Relaxed crystal structures

HgZnSi2As4 (I-4), relaxed in r2SCAN+rVV10:
{"group": "I-4", "cell": {"a": 5.724, "c": 10.966}, "sites": [["Hg", "2a", 0, 0, 0], ["Zn", "2c", 0, 0.5, 0.25], ["Si", "2b", 0, 0, 0.5], ["Si", "2d", 0, 0.5, 0.75], ["As", "8g", 0.2381, 0.2241, 0.3696]]}
